Relaxed structures: I4/mcm Ta5Ge3(110) on P3121 GaAsO4(01-12)

2 cells of Ta5Ge3(110) on 1 of GaAsO4(01-12), with [001] along [2-1-10]; the film is strained by +0.0% and −4.2% in the plane and +1.5% along its normal. The learned potential PET-MAD placed the film on the substrate, for up to three pairs of terminations. DFT then relaxed up to 6 Å on each side of the interface, with the rest of the substrate held and the rest of the film rigid, and the same atoms of each slab alone.

The interface (18 As, 18 Ga, 24 Ge, 72 O and 40 Ta atoms), relaxed in r2SCAN+rVV10:
172
Lattice="4.9258 0 0 0 14.2574 0 0 0 48" pbc="T T F"
O 3.5 9.54 6.837
O 4.348 3.028 7.041
O 1.82 7.431 7.538
O 4.255 0.207 7.582
O 1.969 4.442 8.018
As 2.764 8.754 8.029
As 3.611 4.113 8.153
O 4.353 5.613 8.176
O 2.089 12.904 8.154
Ga 4.755 1.777 8.388
Ga 1.178 6.071 8.504
O 4.473 11.758 8.471
As 3.688 13.233 8.561
Ga 1.285 11.439 8.863
O 1.647 9.729 8.972
O 3.76 8.214 9.337
O 3.791 2.99 9.458
O 1.172 1.303 9.565
O 3.817 13.797 10.155
O 1.324 6.549 10.284
O 1.691 11.88 10.876
O 4.203 4.917 11.028
Ga 3.58 8.741 11.049
As 1.05 1.697 11.226
O 4.439 10.4 11.389
O 1.795 3.166 11.524
As 0.291 6.144 11.546
Ga 2.761 13.332 11.554
O 1.924 9.167 11.733
O 4.407 1.822 11.811
Ga 3.562 3.468 11.92
As 1.092 10.605 11.91
O 1.708 0.421 12.128
O 4.231 7.393 12.114
O 1.287 5.69 12.817
O 3.792 12.87 12.972
O 1.329 11.101 13.513
O 3.75 4.023 13.668
O 1.768 2.32 14.371
O 4.171 9.292 14.357
Ga 1.099 6.245 14.565
As 3.555 13.366 14.575
O 4.292 0.614 14.827
O 1.931 7.856 14.899
As 2.742 3.58 14.951
Ga 0.264 10.709 14.951
O 1.931 13.562 15.004
O 4.292 6.546 15.075
Ga 1.099 0.915 15.338
As 3.555 8.052 15.327
O 1.768 4.84 15.532
O 4.171 12.126 15.545
O 3.75 3.137 16.235
O 1.329 10.317 16.39
O 3.792 8.548 16.931
O 1.287 1.47 17.085
O 1.708 6.739 17.775
O 4.231 14.025 17.789
Ga 3.562 3.692 17.983
As 1.092 10.813 17.993
O 1.829 12.319 18.245
O 4.394 5.303 18.317
As 0.279 1.027 18.369
Ga 2.727 8.156 18.369
O 4.394 11.009 18.422
O 1.829 3.994 18.493
As 1.092 5.499 18.745
Ga 3.562 12.62 18.756
O 4.231 2.288 18.95
O 1.708 9.573 18.963
O 1.287 0.585 19.653
O 3.792 7.764 19.807
O 1.329 5.995 20.349
O 3.75 13.175 20.503
O 4.171 4.187 21.193
O 1.768 11.472 21.206
Ga 1.133 1.138 21.407
As 3.474 8.251 21.389
O 4.189 9.756 21.613
O 1.963 2.737 21.794
Ga 0.218 5.649 21.751
O 1.848 8.441 21.785
As 2.75 12.717 21.783
O 4.339 1.468 21.934
Ga 1.004 10.061 22.053
As 3.582 2.951 22.216
O 4.079 7.012 22.343
O 1.801 13.982 22.352
O 3.859 12.276 22.984
O 1.37 5.452 23.19
O 3.78 3.385 23.844
O 1.093 10.641 23.753
O 4.393 8.678 24.729
O 1.86 1.423 24.827
As 0.914 5.623 24.787
Ga 3.814 12.531 24.772
O 4.211 5.897 25.06
As 0.761 9.777 25.192
O 2.076 12.988 25.159
Ga 2.952 2.846 25.453
O 1.429 4.209 25.596
O 1.715 6.92 25.635
O 4.654 13.953 25.743
O 4.356 11.061 25.811
Ga 3.651 7.522 25.941
As 1.608 0.178 25.98
O 0.626 2.246 27.467
O 0.505 8.897 27.626
Ta 1.743 3.944 27.704
Ta 4.184 13.76 27.737
Ta 1.728 6.911 27.812
Ta 4.199 10.959 27.828
Ge 4.138 5.355 27.899
Ge 1.796 12.29 28.007
Ta 1.712 0.725 28.592
Ta 4.079 2.79 28.691
Ta 4.076 7.901 28.82
Ta 1.794 9.843 28.938
Ge 4.153 0.564 30.227
Ge 1.704 2.905 30.299
Ta 0.464 5.275 30.316
Ta 2.933 5.3 30.334
Ge 1.677 7.64 30.398
Ge 4.204 10.084 30.389
Ta 2.958 12.432 30.404
Ta 0.5 12.466 30.383
Ta 4.162 2.758 31.737
Ta 1.701 0.698 31.769
Ta 4.151 7.809 31.793
Ta 1.71 9.923 31.802
Ge 4.163 5.282 32.724
Ge 1.711 12.441 32.763
Ta 4.174 13.89 32.827
Ta 1.701 3.853 32.851
Ta 1.694 6.73 32.888
Ta 4.176 11.001 32.901
Ge 0.471 1.738 33.936
Ge 2.934 1.74 33.935
Ge 0.471 8.868 33.935
Ge 2.933 8.867 33.936
Ta 4.167 3.878 35.004
Ta 4.166 6.729 35.005
Ta 1.704 11.007 35.004
Ta 1.703 13.857 35.005
Ge 1.705 5.304 35.151
Ge 4.168 12.433 35.151
Ta 4.167 0.699 36.089
Ta 1.703 2.781 36.087
Ta 1.704 7.827 36.089
Ta 4.165 9.91 36.087
Ge 1.703 0.55 37.544
Ge 4.164 2.93 37.546
Ge 4.166 7.679 37.544
Ge 1.701 10.058 37.546
Ta 0.478 5.303 37.562
Ta 2.929 5.304 37.56
Ta 0.466 12.433 37.56
Ta 2.941 12.431 37.562
Ta 4.172 0.685 38.975
Ta 1.705 2.791 38.974
Ta 1.709 7.814 38.975
Ta 4.168 9.919 38.974
Ta 4.17 3.865 40.049
Ge 1.711 5.303 40.04
Ta 4.172 6.741 40.047
Ta 1.707 10.994 40.049
Ge 4.174 12.432 40.04
Ta 1.71 13.87 40.047
Ge 0.477 1.74 41.21
Ge 2.94 1.738 41.208
Ge 0.477 8.867 41.208
Ge 2.94 8.868 41.21

The strained slab of I4/mcm Ta5Ge3(110) alone (24 Ge and 40 Ta atoms), relaxed in r2SCAN+rVV10:
64
Lattice="4.9258 0 0 0 14.2574 0 0 0 26.88" pbc="T T F"
Ge 4.154 5.306 6.665
Ge 1.691 12.435 6.666
Ta 1.691 3.841 6.849
Ta 4.154 10.971 6.849
Ta 4.154 13.9 6.85
Ta 1.691 6.771 6.85
Ta 1.691 0.741 7.804
Ta 4.154 2.744 7.804
Ta 4.154 7.869 7.804
Ta 1.691 9.873 7.804
Ta 0.457 5.307 9.236
Ta 2.924 5.307 9.235
Ta 0.461 12.435 9.236
Ta 2.92 12.436 9.236
Ge 4.154 0.543 9.289
Ge 1.691 2.942 9.288
Ge 1.691 7.671 9.289
Ge 4.154 10.071 9.288
Ta 1.69 0.693 10.702
Ta 4.154 2.792 10.702
Ta 4.153 7.821 10.702
Ta 1.691 9.921 10.702
Ge 4.153 5.307 11.649
Ge 1.69 12.436 11.649
Ta 1.691 3.867 11.819
Ta 1.69 6.746 11.819
Ta 4.153 10.995 11.819
Ta 4.153 13.875 11.819
Ge 0.458 1.741 12.864
Ge 2.922 1.743 12.864
Ge 0.459 8.871 12.864
Ge 2.921 8.87 12.864
Ta 4.155 3.881 13.932
Ta 4.154 6.732 13.934
Ta 1.692 11.01 13.932
Ta 1.691 13.86 13.934
Ge 1.692 5.307 14.08
Ge 4.155 12.435 14.08
Ta 4.154 0.702 15.017
Ta 1.691 2.784 15.016
Ta 1.692 7.83 15.017
Ta 4.153 9.913 15.016
Ge 1.691 0.553 16.473
Ge 4.152 2.933 16.474
Ta 0.466 5.306 16.491
Ta 2.917 5.307 16.489
Ge 4.154 7.682 16.473
Ge 1.689 10.061 16.474
Ta 0.454 12.436 16.489
Ta 2.929 12.434 16.491
Ta 4.16 0.688 17.903
Ta 1.693 2.794 17.903
Ta 1.697 7.817 17.903
Ta 4.156 9.922 17.903
Ta 4.158 3.868 18.978
Ge 1.699 5.306 18.969
Ta 4.16 6.744 18.976
Ta 1.695 10.997 18.978
Ge 4.162 12.435 18.969
Ta 1.697 13.873 18.976
Ge 0.465 1.743 20.139
Ge 2.928 1.741 20.137
Ge 0.465 8.87 20.137
Ge 2.928 8.871 20.139

The interface (18 As, 18 Ga, 24 Ge, 72 O and 40 Ta atoms), relaxed in r2SCAN+rVV10:
172
Lattice="4.9258 0 0 0 14.2574 0 0 0 48" pbc="T T F"
O 3.5 9.54 6.6
O 4.348 3.028 6.804
O 4.255 0.207 7.344
O 1.82 7.431 7.301
O 1.969 4.442 7.78
As 2.764 8.754 7.792
As 3.611 4.113 7.916
O 4.353 5.613 7.939
O 2.089 12.904 7.917
Ga 4.755 1.777 8.151
O 4.473 11.758 8.234
Ga 1.178 6.071 8.267
As 3.688 13.233 8.324
Ga 1.285 11.439 8.626
O 1.647 9.729 8.735
O 3.76 8.214 9.1
O 3.791 2.99 9.221
O 1.172 1.303 9.328
O 3.817 13.797 9.918
O 1.324 6.549 10.047
O 1.691 11.88 10.639
O 4.203 4.917 10.791
Ga 3.58 8.741 10.812
As 1.05 1.697 10.989
O 4.439 10.4 11.152
O 1.795 3.166 11.287
As 0.291 6.144 11.309
Ga 2.761 13.332 11.317
O 1.924 9.167 11.496
O 4.407 1.822 11.574
Ga 3.562 3.468 11.683
As 1.092 10.605 11.673
O 1.708 0.421 11.891
O 4.231 7.393 11.877
O 1.287 5.69 12.58
O 3.792 12.87 12.735
O 1.329 11.101 13.276
O 3.75 4.023 13.431
O 1.768 2.32 14.134
O 4.171 9.292 14.12
Ga 1.099 6.245 14.328
As 3.555 13.366 14.338
O 4.292 0.614 14.59
As 2.742 3.58 14.714
O 1.931 7.856 14.662
Ga 0.264 10.709 14.714
O 4.292 6.546 14.838
O 1.931 13.562 14.767
Ga 1.099 0.915 15.101
As 3.555 8.052 15.09
O 1.768 4.84 15.295
O 4.171 12.126 15.308
O 3.75 3.137 15.998
O 1.329 10.317 16.152
O 3.792 8.548 16.694
O 1.287 1.47 16.849
O 1.708 6.739 17.538
O 4.231 14.025 17.552
Ga 3.562 3.692 17.746
As 1.092 10.813 17.756
O 1.829 12.319 18.008
As 0.279 1.027 18.132
O 4.394 5.303 18.08
Ga 2.727 8.156 18.132
O 4.394 11.009 18.185
O 1.829 3.994 18.256
As 1.092 5.499 18.508
Ga 3.562 12.62 18.519
O 4.231 2.288 18.713
O 1.708 9.573 18.726
O 1.287 0.585 19.416
O 3.792 7.764 19.57
O 1.329 5.995 20.112
O 3.75 13.175 20.266
O 4.171 4.187 20.956
O 1.768 11.472 20.969
Ga 1.118 1.137 21.157
As 3.594 8.252 21.173
O 4.353 9.735 21.408
As 2.754 12.703 21.526
O 4.313 1.48 21.634
O 1.942 2.727 21.588
Ga 0.298 5.58 21.574
O 1.982 8.473 21.605
As 3.572 2.962 21.948
Ga 1.13 10.059 21.974
O 4.224 7.019 22.131
O 1.868 14.015 22.129
O 3.777 12.132 22.733
O 1.349 5.213 23.052
O 3.834 3.486 23.528
O 1.245 10.737 23.673
O 4.876 0.235 24.103
Ga 3.974 12.903 24.347
As 1.218 6 24.544
O 2.001 7.481 24.526
O 4.185 9.156 24.582
O 1.83 1.964 24.892
O 4.553 6.145 25.04
O 2.36 13.384 25.014
As 1.305 0.406 25.067
As 0.476 10.222 25.111
Ga 3.068 3.37 25.19
Ga 3.533 7.695 25.636
O 4.691 11.821 25.647
O 2.06 4.955 25.681
O 0.607 0.019 26.625
Ge 2.121 10.207 26.906
Ge 4.396 3.272 27.148
Ta 2.813 5.413 27.948
Ta 0.469 12.468 27.904
O 4.366 10.748 28.041
Ge 0.501 6.889 28.214
Ta 2.962 8.144 28.222
Ta 0.457 1.187 28.266
Ge 3.007 14.031 28.31
Ta 2.847 2.294 29.24
Ta 0.515 4.378 29.208
Ta 0.521 9.405 29.191
Ta 2.853 11.54 29.175
Ge 2.975 4.557 30.599
Ge 0.432 2.164 30.708
Ta 1.721 6.89 30.697
Ta 4.2 6.903 30.696
Ge 2.932 9.28 30.66
Ge 0.503 11.68 30.687
Ta 1.712 14.05 30.695
Ta 4.165 14.007 30.708
Ta 2.948 2.313 32.116
Ta 0.495 4.39 32.133
Ta 0.488 9.433 32.121
Ta 2.963 11.509 32.124
Ge 0.488 6.914 33.074
Ge 2.951 14.043 33.074
Ta 0.489 1.211 33.222
Ta 2.95 5.49 33.22
Ta 2.952 8.34 33.222
Ta 0.487 12.619 33.22
Ge 1.719 3.35 34.29
Ge 4.182 3.351 34.291
Ge 1.719 10.48 34.291
Ge 4.182 10.479 34.29
Ta 2.952 1.212 35.358
Ta 0.488 5.489 35.36
Ta 0.489 8.34 35.358
Ta 2.951 12.618 35.36
Ge 2.953 6.914 35.506
Ge 0.49 14.043 35.506
Ta 0.486 2.304 36.453
Ta 2.954 4.395 36.454
Ta 2.949 9.432 36.453
Ta 0.491 11.524 36.454
Ge 2.925 2.156 37.881
Ge 0.512 4.543 37.878
Ta 1.726 6.928 37.924
Ta 4.18 6.903 37.919
Ge 0.462 9.285 37.881
Ge 2.975 11.672 37.878
Ta 1.717 14.031 37.919
Ta 4.189 14.057 37.924
Ta 0.437 2.327 39.337
Ta 3.018 4.38 39.33
Ta 2.9 9.455 39.337
Ta 0.555 11.509 39.33
Ta 2.952 1.246 40.371
Ta 0.504 5.449 40.37
Ge 2.964 6.914 40.401
Ta 0.489 8.375 40.371
Ta 2.967 12.578 40.37
Ge 0.501 14.042 40.401
Ge 1.73 3.351 41.466
Ge 4.192 10.48 41.466

The strained slab of I4/mcm Ta5Ge3(110) alone (24 Ge and 40 Ta atoms), relaxed in r2SCAN+rVV10:
64
Lattice="4.9258 0 0 0 14.2574 0 0 0 28" pbc="T T F"
Ge 4.18 3.411 6.835
Ge 1.717 10.54 6.835
Ge 0.486 6.975 7.817
Ge 2.949 14.104 7.817
Ta 0.464 1.325 7.91
Ta 2.971 5.497 7.91
Ta 2.927 8.454 7.91
Ta 0.508 12.626 7.91
Ta 2.877 2.38 8.941
Ta 0.558 4.442 8.941
Ta 0.414 9.508 8.941
Ta 3.021 11.571 8.941
Ge 0.45 2.218 10.391
Ge 2.984 4.604 10.39
Ta 1.713 6.954 10.378
Ta 4.184 6.997 10.377
Ge 2.913 9.346 10.391
Ge 0.521 11.733 10.39
Ta 1.722 14.126 10.377
Ta 4.176 14.082 10.378
Ta 2.948 2.377 11.842
Ta 0.486 4.445 11.842
Ta 0.485 9.506 11.842
Ta 2.949 11.573 11.842
Ge 0.486 6.975 12.782
Ge 2.949 14.104 12.782
Ta 0.487 1.272 12.93
Ta 2.947 5.551 12.928
Ta 2.95 8.401 12.93
Ta 0.484 12.68 12.928
Ge 1.716 3.41 13.998
Ge 4.179 3.412 13.999
Ge 1.716 10.54 13.999
Ge 4.179 10.539 13.998
Ta 2.95 1.272 15.066
Ta 0.486 5.55 15.068
Ta 0.487 8.401 15.066
Ta 2.949 12.679 15.068
Ge 2.95 6.975 15.214
Ge 0.487 14.104 15.214
Ta 0.483 2.365 16.161
Ta 2.952 4.456 16.162
Ta 2.946 9.493 16.161
Ta 0.489 11.584 16.162
Ge 2.922 2.217 17.589
Ge 0.51 4.604 17.586
Ta 1.723 6.989 17.632
Ta 4.178 6.963 17.627
Ge 0.459 9.345 17.589
Ge 2.973 11.733 17.586
Ta 1.715 14.092 17.627
Ta 4.186 14.118 17.632
Ta 0.434 2.387 19.045
Ta 3.015 4.441 19.038
Ta 2.897 9.516 19.045
Ta 0.552 11.569 19.038
Ta 2.949 1.307 20.079
Ta 0.502 5.51 20.078
Ge 2.962 6.974 20.109
Ta 0.487 8.435 20.079
Ta 2.965 12.639 20.078
Ge 0.499 14.103 20.109
Ge 1.727 3.412 21.174
Ge 4.19 10.541 21.174
